Relaxed point defects in Ag2HgGeTe2Se2 (C2)

Each is one defect in a periodic cell, named by the atoms that it adds and removes. Nearby atoms may have rearranged, and its site needn't be the most stable one. Unless it was free, the lattice is the bulk crystal's, which may come from another functional.

Sn in place of one Ag atom (Ag11Ge6Hg6Se12SnTe12, charge +3), loosely relaxed in r2SCAN+rVV10:
48
Lattice="-4.1194 9.1623 -5.5226 4.1194 9.1623 5.5226 5.2597 0 -10.9606" pbc="T T T"
Se 1.773 7.661 -14.541
Ag 2.761 12.429 -12.606
Ag 2.742 6.449 -12.473
Te 0.804 10.548 -11.901
Hg 5.177 2.875 -10.791
Hg 5.329 8.514 -10.674
Te 2.969 13.563 -10.102
Te 2.913 7.446 -9.946
Ag 1.007 9.475 -9.407
Se -0.919 7.692 -9.09
Se 5.798 10.736 -9.097
Se 5.886 4.738 -8.976
Ge 3.934 11.953 -8.268
Ge 3.897 5.799 -8.168
Ge 3.948 18.159 -8.22
Se 1.971 10.854 -7.462
Se 2.01 4.578 -7.392
Ag -0.085 6.206 -7.199
Ag 6.646 9.426 -7.049
Ag 0.096 12.662 -6.96
Te 4.92 13.587 -6.46
Te -1.92 10.608 -6.434
Te 4.896 7.36 -6.319
Hg 2.812 9.042 -5.65
Hg 2.597 2.644 -5.505
Hg 2.65 14.834 -5.493
Te 0.583 7.298 -4.755
Te 7.089 10.524 -4.577
Te 0.325 13.694 -4.477
Sn -1.432 9.17 -4.054
Ag 5.196 12.567 -3.958
Ag 5.148 6.309 -3.792
Se 3.283 10.741 -3.568
Se 3.145 4.607 -3.51
Ge 1.36 11.922 -2.873
Ge 1.288 17.969 -2.753
Ge 1.337 5.809 -2.582
Se -0.589 10.613 -2.052
Se -0.612 4.672 -1.891
Se 6.257 7.686 -1.913
Ag 4.409 9.525 -1.562
Te 2.347 7.578 -0.95
Te 2.265 13.364 -0.883
Hg -0.09 14.705 -0.343
Te 4.464 10.492 1.009
Ag 2.479 6.617 1.588
Ag 2.554 12.457 1.696
Se 3.501 7.735 3.681

Sn in place of one Ag atom (Ag11Ge6Hg6Se12SnTe12, charge +1), relaxed in r2SCAN+rVV10:
48
Lattice="-4.1194 9.1623 -5.5226 4.1194 9.1623 5.5226 5.2597 0 -10.9606" pbc="T T T"
Se 1.681 7.613 -14.538
Ag 2.689 6.41 -12.487
Ag 2.807 12.477 -12.513
Te 0.745 10.484 -11.873
Te 3.02 7.471 -10.006
Te 3.005 13.591 -10.026
Ag 1.022 9.4 -9.37
Se -0.897 7.582 -9.127
Se 5.813 4.586 -8.979
Se 5.905 10.745 -8.997
Ge 3.933 5.822 -8.179
Ge 3.972 11.913 -8.237
Ge 3.894 18.002 -8.179
Se 1.982 4.706 -7.397
Se 2.022 10.797 -7.444
Ag 0.091 12.624 -7.124
Ag 0.168 6.646 -6.954
Ag 6.82 9.448 -6.961
Te -1.759 10.431 -6.619
Te 4.825 7.509 -6.379
Te 4.903 13.554 -6.406
Hg 2.546 2.709 -5.538
Hg 2.475 8.767 -5.532
Hg 2.577 14.755 -5.5
Te 7.205 10.54 -4.505
Te 0.287 13.505 -4.536
Te 0.175 7.626 -4.426
Ag 5.136 6.397 -3.914
Ag 5.26 12.511 -3.894
Se 3.131 4.671 -3.605
Sn -2.32 10.111 -3.619
Se 3.276 10.74 -3.635
Ge 1.321 17.959 -2.861
Ge 1.269 5.884 -2.76
Ge 1.429 11.928 -2.763
Se -0.629 4.65 -1.996
Se 6.141 7.636 -1.88
Se -0.357 10.738 -1.72
Ag 4.197 9.451 -1.624
Te 2.393 13.616 -1.002
Te 2.37 7.374 -0.904
Hg 0.049 2.73 -0.215
Hg -0.012 14.726 -0.218
Hg 0.178 8.621 0.229
Te 4.436 10.47 0.904
Ag 2.549 12.532 1.481
Ag 2.478 6.371 1.658
Se 3.543 7.693 3.596

Sn in place of one Ag atom (Ag11Ge6Hg6Se12SnTe12, charge +2, atomic moments summing to 0.7 μB), relaxed in r2SCAN+rVV10:
48
Lattice="-4.1194 9.1623 -5.5226 4.1194 9.1623 5.5226 5.2597 0 -10.9606" pbc="T T T"
Se 1.591 7.462 -14.585
Ag 2.818 12.42 -12.659
Ag 2.706 6.472 -12.47
Te 0.835 10.491 -11.973
Hg 5.381 8.607 -10.713
Te 2.918 13.48 -10.101
Te 2.97 7.491 -9.963
Ag 1.01 9.516 -9.435
Se -0.902 7.697 -9.139
Se 5.869 4.675 -9.018
Se 5.855 10.753 -9.024
Ge 3.931 5.807 -8.191
Ge 3.942 11.93 -8.241
Ge 3.915 18.046 -8.237
Se 2.033 4.627 -7.379
Se 1.996 10.804 -7.434
Ag 0.017 6.359 -7.165
Ag 6.701 9.404 -6.999
Ag 0.138 12.66 -6.983
Te -1.834 10.525 -6.504
Te 4.895 13.588 -6.442
Te 4.887 7.383 -6.321
Hg 2.718 8.939 -5.558
Hg 2.64 2.62 -5.536
Hg 2.603 14.842 -5.523
Te 0.439 7.41 -4.651
Te 7.147 10.53 -4.553
Te 0.326 13.647 -4.465
Ag 5.274 12.588 -3.944
Ag 5.144 6.273 -3.812
Sn -1.661 9.287 -3.833
Se 3.313 10.795 -3.604
Se 3.12 4.593 -3.52
Ge 1.442 11.977 -2.79
Ge 1.296 17.974 -2.796
Ge 1.303 5.829 -2.634
Se -0.623 4.686 -1.877
Se 6.157 7.692 -1.907
Se -0.385 10.736 -1.836
Ag 4.32 9.567 -1.582
Te 2.368 7.525 -0.956
Te 2.324 13.525 -0.872
Hg -0.134 14.666 -0.306
Hg 0.021 2.748 0.024
Te 4.467 10.514 0.972
Ag 2.448 6.557 1.581
Ag 2.577 12.503 1.662
Se 3.516 7.707 3.627
